Relaxed structures: Pnma SrGd2O4(100) on Fd-3m Si(111)

2 cells of SrGd2O4(100) on 6 of Si(111), with [010] along [1-21]; the film is strained by −3.6% and −3.8% in the plane and +3.1% along its normal. The learned potential PET-MAD placed the film on the substrate, for up to three pairs of terminations. DFT then relaxed up to 6 Å on each side of the interface, with the rest of the substrate held and the rest of the film rigid, and the same atoms of each slab alone.

The interface (32 Gd, 6 H, 64 O, 96 Si and 16 Sr atoms), relaxed in r2SCAN+rVV10:
214
Lattice="0 6.6516 0 -11.5209 0 0 0 0 60.48" pbc="T T F"
H -11.509 0.006 7.123
H -7.669 0.006 7.123
H -3.829 0.006 7.123
H -9.589 3.332 7.123
H -5.749 3.332 7.123
H -1.909 3.332 7.123
Si -11.512 0.004 8.617
Si -7.672 0.004 8.617
Si -3.832 0.004 8.617
Si -9.592 3.33 8.617
Si -5.752 3.33 8.617
Si -1.911 3.33 8.617
Si -9.593 1.111 9.373
Si -5.753 1.111 9.373
Si -1.913 1.111 9.373
Si -11.513 4.437 9.373
Si -7.673 4.437 9.373
Si -3.833 4.437 9.373
Si -9.591 1.112 11.722
Si -5.751 1.112 11.722
Si -1.911 1.112 11.722
Si -11.512 4.438 11.722
Si -7.671 4.438 11.722
Si -3.831 4.438 11.722
Si -11.511 2.22 12.502
Si -7.671 2.22 12.502
Si -3.831 2.22 12.502
Si -9.591 5.546 12.502
Si -5.751 5.546 12.502
Si -1.911 5.546 12.502
Si -7.681 2.217 14.849
Si -3.84 2.217 14.849
Si 0 2.217 14.849
Si -9.601 5.543 14.849
Si -5.76 5.543 14.849
Si -1.92 5.543 14.849
Si -7.681 0 15.633
Si -3.84 0 15.633
Si 0 0 15.633
Si -9.601 3.326 15.633
Si -5.76 3.326 15.633
Si -1.92 3.326 15.633
Si -7.681 0 17.984
Si -3.84 0 17.984
Si 0 0 17.984
Si -9.601 3.326 17.984
Si -5.76 3.326 17.984
Si -1.92 3.326 17.984
Si -9.601 1.109 18.768
Si -5.76 1.109 18.768
Si -1.92 1.109 18.768
Si -7.681 4.434 18.768
Si -3.84 4.434 18.768
Si 0 4.434 18.768
Si -9.601 1.109 21.12
Si -5.76 1.109 21.12
Si -1.92 1.109 21.12
Si -7.681 4.434 21.12
Si -3.84 4.434 21.12
Si 0 4.434 21.12
Si -7.681 2.217 21.904
Si -3.84 2.217 21.904
Si 0 2.217 21.904
Si -9.601 5.543 21.904
Si -5.76 5.543 21.904
Si -1.92 5.543 21.904
Si -7.681 2.217 24.256
Si -3.84 2.217 24.256
Si 0 2.217 24.256
Si -9.601 5.543 24.256
Si -5.76 5.543 24.256
Si -1.92 5.543 24.256
Si -7.681 0 25.039
Si -3.84 0 25.039
Si 0 0 25.039
Si -9.601 3.326 25.039
Si -5.76 3.326 25.039
Si -1.92 3.326 25.039
Si -7.698 0.013 27.398
Si -9.634 3.322 27.447
Si -1.828 3.299 27.391
Si -5.757 3.358 27.363
Si -11.493 6.621 27.411
Si -3.772 6.636 27.374
Si -5.717 1.12 28.01
Si -3.776 4.387 28.053
Si -1.869 1.091 28.206
Si -7.681 4.442 28.182
Si -9.601 1.107 28.261
Si -0.003 4.454 28.355
Si -5.7 1.225 30.323
Si -3.836 4.42 30.373
Si -1.739 1.11 30.572
Si -7.893 4.488 30.59
Si -5.848 5.57 30.599
Si -9.717 1.047 30.66
Si -0.04 4.403 30.788
Si -7.724 2.217 30.997
Si -3.661 2.212 31.284
Si -2.074 5.565 31.421
Si -11.492 2.213 31.71
Si -9.678 5.559 31.729
O -3.677 2.207 32.981
O -2.642 5.558 33.012
Sr -5.763 3.8 33.134
Sr -5.685 0.518 33.262
O -7.117 2.164 34.269
O -7.082 5.508 34.264
Gd -2.576 3.87 34.648
Gd -8.778 0.506 34.701
Gd -2.545 0.561 34.652
Gd -8.753 3.873 34.74
O -0.436 0.533 35.031
O -0.451 3.861 35.019
O -4.76 3.874 35.331
O -4.712 0.515 35.42
O -9.584 2.185 35.733
O -9.57 5.521 35.796
O -2.471 5.526 36.214
Gd -5.932 2.196 36.318
O -2.459 2.214 36.268
Gd -5.949 5.514 36.324
Gd -0.143 2.201 36.446
Gd -0.15 5.519 36.445
O -7.421 0.536 36.802
O -7.437 3.846 36.797
O -10.862 0.531 37.872
O -10.857 3.856 37.871
Sr -3.114 0.532 38.139
Sr -8.881 2.179 38.146
Sr -3.104 3.857 38.157
Sr -8.885 5.511 38.168
O -5.111 2.218 38.471
O -5.112 5.536 38.478
O -1.657 2.181 39.421
O -1.657 5.506 39.421
Gd -0.128 0.536 39.946
Gd -5.877 0.555 39.915
Gd -5.877 3.881 39.915
Gd -0.128 3.862 39.946
O -8.094 0.494 39.955
O -8.094 3.82 39.955
O -10.448 2.201 40.645
O -10.448 5.527 40.645
O -3.9 0.533 40.856
O -3.9 3.858 40.856
O -6.252 2.237 41.539
Gd -2.693 2.197 41.549
Gd -2.693 5.523 41.549
O -6.252 5.563 41.539
Gd -8.467 2.173 41.581
Gd -8.467 5.499 41.581
O -1.166 0.553 42.076
O -1.166 3.879 42.076
O -9.182 0.478 42.971
O -9.182 3.804 42.971
Sr -5.48 0.555 43.343
Sr -11.242 2.217 43.336
Sr -5.48 3.881 43.343
Sr -11.242 5.543 43.336
O -3.422 2.14 43.708
O -3.422 5.466 43.708
O -6.924 2.215 44.606
O -6.924 5.541 44.606
Gd -8.451 0.533 45.131
Gd -2.707 0.51 45.097
O -0.49 0.573 45.14
Gd -2.707 3.836 45.097
Gd -8.451 3.859 45.131
O -0.49 3.899 45.14
O -9.658 2.195 45.825
O -9.658 5.52 45.825
O -4.684 0.534 46.036
O -4.684 3.86 46.036
Gd -5.886 2.195 46.734
O -2.331 2.155 46.723
Gd -5.886 5.521 46.734
O -2.331 5.481 46.723
Gd -0.115 2.22 46.764
Gd -0.115 5.545 46.764
O -7.416 0.515 47.258
O -7.416 3.841 47.258
O -10.941 0.552 48.142
O -10.941 3.878 48.142
Sr -3.172 0.524 48.489
Sr -8.825 2.189 48.521
Sr -3.172 3.85 48.489
Sr -8.825 5.515 48.521
O -5.136 2.191 48.831
O -5.136 5.517 48.831
O -1.649 2.196 49.824
O -1.649 5.522 49.824
O -8.152 0.528 50.293
Gd -5.886 0.527 50.339
Gd -0.097 0.534 50.254
O -8.152 3.854 50.293
Gd -5.886 3.853 50.339
Gd -0.097 3.86 50.254
O -3.776 0.531 50.997
O -10.493 2.197 51.007
O -3.776 3.857 50.997
O -10.493 5.522 51.007
O -6.261 2.191 51.702
Gd -2.711 2.194 51.736
O -6.261 5.516 51.702
Gd -2.711 5.519 51.736
Gd -8.394 2.192 51.928
Gd -8.394 5.518 51.928
O -1.237 0.531 52.492
O -1.237 3.857 52.492
O -9.359 0.53 53.184
O -9.359 3.856 53.184
Sr -11.1 2.196 53.424
Sr -11.1 5.522 53.424

The strained slab of Pnma SrGd2O4(100) alone (32 Gd, 64 O and 16 Sr atoms), relaxed in r2SCAN+rVV10:
112
Lattice="0 6.6516 0 -11.5209 0 0 0 0 33.6" pbc="T T F"
Sr -5.293 0.532 6.629
Sr -5.293 3.858 6.629
O -3.513 2.194 6.804
O -3.513 5.52 6.804
O -6.936 2.195 7.525
O -6.937 5.521 7.525
Gd -2.56 0.531 8.093
Gd -2.56 3.857 8.093
Gd -8.432 0.53 8.322
Gd -8.432 3.856 8.322
O -0.395 0.53 8.365
O -0.395 3.856 8.365
O -4.691 0.533 8.967
O -4.691 3.859 8.967
O -9.469 2.194 9.142
O -9.469 5.519 9.142
Gd -5.77 2.196 9.837
O -2.371 2.194 9.791
Gd -0.071 2.192 9.794
Gd -5.77 5.522 9.837
O -2.371 5.519 9.791
Gd -0.071 5.518 9.794
O -7.351 0.533 10.256
O -7.351 3.858 10.256
O -10.79 0.528 11.292
O -10.79 3.854 11.292
Sr -2.984 0.527 11.603
Sr -8.851 2.185 11.625
Sr -2.984 3.853 11.603
Sr -8.851 5.511 11.625
O -5.048 2.215 11.952
O -5.048 5.54 11.952
O -1.575 2.18 12.883
O -1.575 5.506 12.883
O -8.012 0.493 13.417
Gd -0.046 0.535 13.409
Gd -5.795 0.554 13.378
O -8.012 3.819 13.417
Gd -5.795 3.88 13.378
Gd -0.046 3.861 13.409
O -10.366 2.201 14.107
O -10.366 5.526 14.107
O -3.818 0.532 14.318
O -3.818 3.857 14.318
Gd -8.385 2.172 15.043
O -6.17 2.236 15.001
Gd -2.611 2.196 15.011
Gd -8.385 5.498 15.043
Gd -2.611 5.522 15.011
O -6.17 5.562 15.001
O -1.084 0.552 15.538
O -1.084 3.878 15.538
O -9.1 0.477 16.433
O -9.1 3.803 16.433
Sr -5.398 0.554 16.805
Sr -11.16 2.216 16.798
Sr -5.398 3.88 16.805
Sr -11.16 5.542 16.798
O -3.34 2.139 17.17
O -3.34 5.465 17.17
O -6.842 2.214 18.068
O -6.842 5.54 18.068
Gd -8.369 0.532 18.593
Gd -2.624 0.509 18.559
O -0.408 0.572 18.602
Gd -2.624 3.835 18.559
Gd -8.369 3.858 18.593
O -0.408 3.898 18.602
O -9.576 2.194 19.287
O -9.576 5.519 19.287
O -4.602 0.533 19.499
O -4.602 3.859 19.499
Gd -5.804 2.194 20.196
O -2.249 2.154 20.185
Gd -0.033 2.219 20.226
Gd -5.804 5.52 20.196
O -2.249 5.48 20.185
Gd -0.033 5.544 20.226
O -7.334 0.514 20.72
O -7.334 3.84 20.72
O -10.859 0.552 21.604
O -10.859 3.877 21.604
Sr -3.091 0.523 21.951
Sr -8.742 2.188 21.983
Sr -3.091 3.849 21.951
Sr -8.742 5.514 21.983
O -5.054 2.19 22.293
O -5.054 5.516 22.293
O -1.567 2.196 23.286
O -1.567 5.521 23.286
Gd -0.015 0.533 23.716
Gd -0.015 3.859 23.716
O -8.07 0.527 23.755
Gd -5.804 0.526 23.801
O -8.07 3.853 23.755
Gd -5.804 3.852 23.801
O -3.693 0.53 24.459
O -10.411 2.196 24.469
O -3.693 3.856 24.459
O -10.411 5.522 24.469
O -6.179 2.19 25.164
Gd -2.629 2.193 25.198
O -6.179 5.516 25.164
Gd -2.629 5.518 25.198
Gd -8.312 2.191 25.39
Gd -8.312 5.517 25.39
O -1.155 0.53 25.954
O -1.155 3.856 25.954
O -9.277 0.529 26.646
O -9.277 3.855 26.646
Sr -11.018 2.195 26.886
Sr -11.018 5.521 26.886
